Relaxed surfaces of Zr2TiN2 (C2/m)

Miller indices refer to the conventional cell with roughly a = 10.2 Å, b = 4.7 Å, c = 6.3 Å, beta = 113.9°. A slab's termination, or an adsorbate's site, needn't be the most stable one. Unless it was free, the lattice is the bulk crystal's, which may come from another functional.

A (20-1) slab (12 N, 6 Ti and 12 Zr atoms), relaxed in r2SCAN:
30
Lattice="4.6845 0 0 2.3423 6.2116 0 0 0 27.153" pbc="T T F"
N 4.685 1.096 7.72
Ti 4.685 3.112 7.752
N 4.685 5.106 7.754
Zr 2.342 1.092 7.918
Zr 2.342 5.101 7.923
Zr 4.685 1.166 10.03
N 2.342 1.081 10.067
N 2.342 5.137 10.102
Zr 4.685 5.063 10.126
Ti 2.342 3.117 10.341
Ti 2.342 1.031 12.126
N 2.342 3.047 12.436
N 4.685 5.219 12.414
Zr 2.342 5.276 12.439
Zr 4.685 2.967 12.532
Zr 4.685 5.297 14.621
Zr 2.342 2.988 14.714
N 4.685 3.045 14.739
N 2.342 5.217 14.717
Ti 4.685 1.022 15.027
Ti 2.342 5.147 16.812
Zr 4.685 3.201 17.027
Zr 2.342 0.886 17.123
N 4.685 0.971 17.086
N 2.342 3.127 17.051
Zr 4.685 0.96 19.235
Zr 2.342 3.163 19.23
N 2.342 0.956 19.433
N 4.685 3.158 19.399
Ti 4.685 5.152 19.401

A (021) slab (20 N, 10 Ti and 20 Zr atoms), relaxed in r2SCAN:
50
Lattice="6.6385 0 0 2.7469 9.3912 0 0 0 25.3712" pbc="T T F"
Ti 3.786 1.775 7.608
N 3.818 3.649 7.857
Zr 8.278 8.427 7.957
N 5.628 1.25 8.157
Zr 3.621 5.773 8.29
N 3.665 8.1 8.525
Zr 5.782 3.519 8.756
N 5.655 5.789 8.925
Zr 1.04 0.892 8.982
Ti 5.569 7.824 9.127
Ti 7.54 5.973 9.597
Zr 2.775 3.326 9.907
N 7.501 7.991 9.96
Zr 4.724 0.852 10.313
N 2.816 5.574 10.321
N 4.879 3.13 10.743
Zr 2.982 7.857 10.769
N 6.826 0.71 11.094
Zr 4.931 5.332 11.122
Ti 6.788 2.753 11.4
Ti 2.088 0.894 11.825
N 2.037 2.939 12.113
Zr 6.636 7.743 12.103
Zr 1.973 5.182 12.441
N 3.986 0.547 12.504
Zr 4.107 2.84 12.93
N 8.733 7.475 12.867
Zr 6.082 0.278 13.269
N 4.043 5.082 13.258
Ti 3.992 7.127 13.546
Ti 5.93 5.268 13.971
Zr 1.149 2.689 14.249
N 5.892 7.311 14.277
Zr 3.098 0.164 14.602
N 7.839 4.891 14.628
N 3.263 2.448 15.05
Zr 7.994 7.17 15.058
N 5.217 0.03 15.411
Zr 3.304 4.695 15.464
Ti 5.179 2.049 15.774
Ti 0.51 0.198 16.244
N 7.064 2.232 16.447
Zr 5.04 7.129 16.389
Zr 6.937 4.503 16.615
N 5.162 9.313 16.847
Zr 2.458 2.249 17.081
N 7.09 6.771 17.214
Zr 7.187 8.986 17.415
N 2.261 4.372 17.514
Ti 2.294 6.247 17.763

A (312) slab (28 N, 14 Ti and 28 Zr atoms), relaxed in r2SCAN:
70
Lattice="8.6724 0 0 -2.5707 9.4409 0 0 0 26.281" pbc="T T F"
Zr 3.925 2.531 7.749
N 4.92 0.679 7.77
Zr 3.483 8.262 8.007
Ti 0.874 3.276 8.057
N 4.799 6.404 8.163
N 1.942 1.605 8.254
Ti 5.96 4.895 8.364
N 1.8 7.251 8.715
Zr 0.607 9.267 8.8
Zr 3.004 5.361 8.926
Zr 0.267 0.543 9.356
N -1.246 8.093 9.379
Ti 5.78 1.26 9.548
Zr -0.05 6.226 9.501
N 1.143 4.227 9.745
N 4.286 8.962 9.828
Ti 2.286 2.515 10.154
Zr 5.501 7.124 10.195
N 6.663 5.116 10.259
Zr -0.798 3.228 10.535
Zr 2.451 7.803 10.899
N 3.592 5.874 10.975
Zr 4.824 3.931 11.074
Ti -0.662 8.477 11.34
N 6.042 2.041 11.415
N 0.459 6.741 11.556
Ti 7.164 0.32 11.726
Zr 1.678 4.855 11.864
N 2.916 2.884 12.025
Zr 4.087 0.982 12.17
Zr -1.389 5.606 12.409
N -0.191 3.702 12.634
Zr 1.009 1.713 12.788
Ti 4.225 6.282 12.867
N -0.315 9.288 13.131
N 5.335 4.544 13.15
Ti 0.796 7.55 13.414
Zr 6.583 2.678 13.493
N 7.782 0.69 13.647
Zr 6.409 8.226 13.872
Zr 3.505 3.409 14.111
N 4.675 1.508 14.256
Zr 3.343 8.977 14.417
Ti 0.427 4.071 14.555
N 4.561 7.092 14.725
N 1.549 2.35 14.866
Ti 5.682 5.355 14.941
Zr 2.767 0.461 15.207
N 1.429 7.958 15.306
Zr 2.569 6.029 15.382
Zr -0.284 1.163 15.746
N -1.643 8.716 16.022
Ti 5.305 1.877 16.127
Zr -0.48 6.709 16.086
N 6.448 0.164 16.536
N 0.734 4.87 16.453
Ti 1.812 3.131 16.733
Zr 5.07 7.607 16.78
Zr 7.324 3.848 16.925
N 6.267 5.74 16.902
Zr 2.016 8.471 17.355
Zr 4.413 4.565 17.481
N 3.221 6.581 17.566
Ti -0.939 8.937 17.917
N 5.649 2.786 18.027
N 0.222 7.429 18.118
Ti 6.717 1.116 18.224
Zr 1.537 5.571 18.274
Zr 3.666 1.86 18.532
N 2.671 3.712 18.511

A (001) slab (12 N, 6 Ti and 12 Zr atoms), relaxed in r2SCAN:
30
Lattice="4.6845 0 0 -2.3423 5.0828 0 0 0 30.8193" pbc="T T F"
Ti 2.342 2.318 7.578
N 2.342 0.559 8.221
Zr 0 0.593 8.339
N 2.342 3.543 9.124
Zr 0 3.623 9.184
N 0 1.515 10.242
Zr 2.342 1.514 10.375
N 0 4.491 11.199
Zr 2.342 4.571 11.219
Ti 0 2.569 11.987
Ti 0 5.045 13.152
Zr 2.342 3.035 13.923
N 0 3.125 13.947
Zr 0 1.043 14.839
N 2.342 1.018 14.905
N 2.342 4.065 15.915
Zr 0 4.04 15.98
N 0 1.958 16.872
Zr 2.342 2.048 16.896
Ti 0 0.038 17.667
Ti 0 2.514 18.833
Zr 2.342 0.511 19.6
N 0 0.592 19.62
Zr 2.342 3.569 20.444
N 0 3.567 20.577
Zr 0 1.46 21.635
N 2.342 1.54 21.695
Zr 0 4.489 22.48
N 2.342 4.523 22.598
Ti 2.342 2.765 23.242

A (11-1) slab (12 N, 6 Ti and 12 Zr atoms), relaxed in r2SCAN:
30
Lattice="5.5965 0 0 1.3278 6.5043 0 0 0 25.5999" pbc="T T F"
Zr 5.943 1.822 7.733
Zr 3.117 3.291 8.283
N 6.648 6.435 8.32
N 2.189 1.413 8.806
Ti 6.01 4.625 8.823
Ti 2.714 6.117 9.307
N 4.996 2.844 9.411
Zr 4.031 0.864 9.944
N 2.105 4.295 10.011
Zr 1.259 2.35 10.714
Zr 4.03 3.929 11.196
N 3.204 1.984 11.894
Zr 1.251 5.378 11.901
N 5.874 3.438 12.501
Ti 2.691 0.162 12.616
Ti 4.928 1.682 12.984
N 3.073 4.91 13.099
Zr 2.1 2.971 13.699
N 5.744 6.365 13.706
Zr 4.917 4.42 14.404
Zr 2.092 5.999 14.886
N 1.245 4.054 15.589
Zr 3.589 0.98 15.656
N 3.951 5.505 16.189
Ti 0.637 2.232 16.293
N 5.431 0.431 16.794
Ti 2.937 3.724 16.777
N 2.299 1.914 17.28
Zr 5.831 5.057 17.317
Zr 1.676 0.022 17.867

A (113) slab (28 N, 14 Ti and 28 Zr atoms), relaxed in r2SCAN:
70
Lattice="5.5965 0 0 -2.0229 14.9437 0 0 0 26.2367" pbc="T T F"
Zr 5.023 2.162 7.691
Zr -1.582 14.064 7.935
N 3.364 3.271 8.224
N 1.859 6.576 8.207
Ti -0.783 11.128 8.315
N 4.244 0.311 8.384
Ti 0.48 7.795 8.479
N 3.116 12.138 8.573
Zr 1.756 4.577 8.73
Zr 2.364 1.532 9.082
Zr 1.289 13.365 9.156
Zr 2.104 10.292 9.428
N 0.433 2.732 9.457
Ti 2.957 7.227 9.713
N -0.654 14.481 9.783
Ti 4.333 3.844 9.941
N 0.217 11.4 9.965
N 1.183 8.266 10.202
Zr 5.21 0.746 10.464
Zr -1.633 12.602 10.732
Zr -0.732 9.411 10.777
Zr 0.098 6.328 11.065
N 2.048 13.739 11.159
Ti 0.948 3.279 11.398
N 2.977 10.589 11.416
N 3.863 7.457 11.61
Ti 0.31 14.784 11.589
N 4.815 4.332 11.855
Zr 1.151 11.752 12.001
Zr 2.909 5.474 12.335
Zr 2.002 8.656 12.268
Zr 3.738 2.387 12.609
N 0.106 9.806 12.78
N 1.043 6.663 13.045
Ti 2.569 14.288 13.046
N 1.898 3.541 13.192
Ti 3.946 10.861 13.191
N 2.835 0.399 13.456
Zr -0.798 7.817 13.628
Zr 0.031 4.731 13.902
Zr 0.938 1.549 13.969
Zr -0.233 13.396 14.235
N 3.722 5.872 14.381
N 4.675 2.747 14.627
Ti 0.607 10.364 14.647
Ti 1.993 6.926 14.838
N 3.538 14.559 14.82
N -1.13 11.409 15.077
Zr 2.842 3.876 15.172
Zr 3.673 0.793 15.46
Zr 2.551 12.546 15.505
Zr 3.328 9.459 15.772
N 1.758 1.939 16.035
Ti 4.204 6.361 16.296
N 0.7 13.748 16.272
Ti -0.017 2.977 16.524
N 1.572 10.667 16.454
N 2.508 7.472 16.779
Zr -1.186 14.857 16.809
Zr -0.371 11.783 17.08
Zr 0.577 8.673 17.155
Zr 1.185 5.627 17.507
N 3.398 13.01 17.664
Ti 2.461 2.409 17.758
N -1.303 9.893 17.853
Ti 1.701 14.02 17.922
N 1.082 3.629 18.029
N -0.423 6.933 18.013
Zr 2.5 11.084 18.302
Zr 3.515 8.042 18.546

A (110) slab (12 N, 6 Ti and 12 Zr atoms), relaxed in r2SCAN with the first 10 atoms held:
30
Lattice="5.5965 0 0 -2.3081 5.7668 0 0 0 26.899" pbc="T T F"
Zr 1.771 3.482 11.682
Zr 3.193 0.716 11.829
N 2.709 5.363 12.474
Zr -1.015 4.133 13.121
Ti 0.384 1.219 13.231
N 0.885 3.109 13.82
N 2.118 0.304 13.872
Ti 2.619 2.193 14.461
Zr 1.71 5.047 14.57
N 3.582 3.817 15.217
Zr 3.614 4.322 7.633
Zr -0.343 1.71 7.844
N 1.353 0.324 8.34
Ti 2.366 1.969 8.979
Zr 0.871 4.894 8.974
N 2.817 3.891 9.645
N 4.071 1.08 9.664
Ti -1.055 2.971 10.327
Zr 0.359 0.074 10.416
N -0.06 4.606 11.034
Zr -0.208 2.665 15.83
Zr -1.076 5.708 15.993
N 0.748 4.545 16.659
Ti 4.014 0.434 17.4
Zr 2.623 3.324 17.411
N 4.557 2.305 17.997
N 3.408 5.285 18.081
Ti 0.682 1.405 18.598
Zr -0.215 4.173 18.59
N 1.397 3.039 19.176

A (10-2) slab (28 N, 14 Ti and 28 Zr atoms), relaxed in r2SCAN:
70
Lattice="4.6845 0 0 0 18.6708 0 0 0 28.5053" pbc="T T F"
Ti 0 5.838 7.694
N 0 4.287 8.806
N 0 7.378 8.837
Zr 2.342 4.304 8.885
Zr 2.342 7.353 8.981
Ti 2.342 0.885 9.162
N 2.342 2.522 10.279
Zr 0 2.62 10.303
N 2.342 18.056 10.287
N 2.342 5.723 10.446
N 2.342 8.909 10.441
Zr 0 18.143 10.403
Zr 0 8.878 10.476
Zr 0 5.78 10.627
Ti 0 14.692 10.676
Ti 2.342 7.231 11.831
N 0 13.239 11.85
N 0 16.331 11.772
Zr 2.342 16.415 11.819
N 0 0.921 11.947
Zr 2.342 13.248 11.926
N 0 4.007 11.998
Zr 2.342 4.105 11.997
Zr 2.342 0.933 12.065
Ti 2.342 9.892 12.172
Ti 0 2.421 13.325
Zr 0 11.553 13.349
N 2.342 11.52 13.388
Zr 0 8.297 13.474
N 2.342 8.38 13.52
N 2.342 14.717 13.457
Zr 0 17.932 13.474
N 2.342 17.868 13.482
Zr 0 14.78 13.585
Ti 0 5.134 13.702
Ti 2.342 16.277 14.803
Zr 2.342 6.631 14.92
N 0 3.543 15.024
Zr 2.342 3.479 15.032
N 0 6.694 15.048
N 0 13.031 14.986
Zr 2.342 13.114 15.031
N 0 9.891 15.118
Ti 2.342 0.319 15.18
Zr 2.342 9.858 15.156
Ti 0 11.519 16.333
Zr 0 1.808 16.441
Zr 0 17.306 16.509
N 2.342 17.404 16.507
N 2.342 1.82 16.558
Zr 0 8.163 16.579
Zr 0 4.996 16.686
N 2.342 5.08 16.733
N 2.342 8.172 16.656
Ti 0 14.18 16.674
Ti 2.342 6.719 17.83
Zr 2.342 15.631 17.878
Zr 2.342 12.533 18.029
Zr 2.342 3.268 18.102
N 0 12.502 18.064
N 0 15.688 18.059
Zr 2.342 0.12 18.203
N 0 0.218 18.227
N 0 3.355 18.219
Ti 0 1.856 19.343
Zr 0 14.059 19.524
Zr 0 17.107 19.62
N 2.342 14.034 19.668
N 2.342 17.124 19.7
Ti 2.342 15.573 20.812
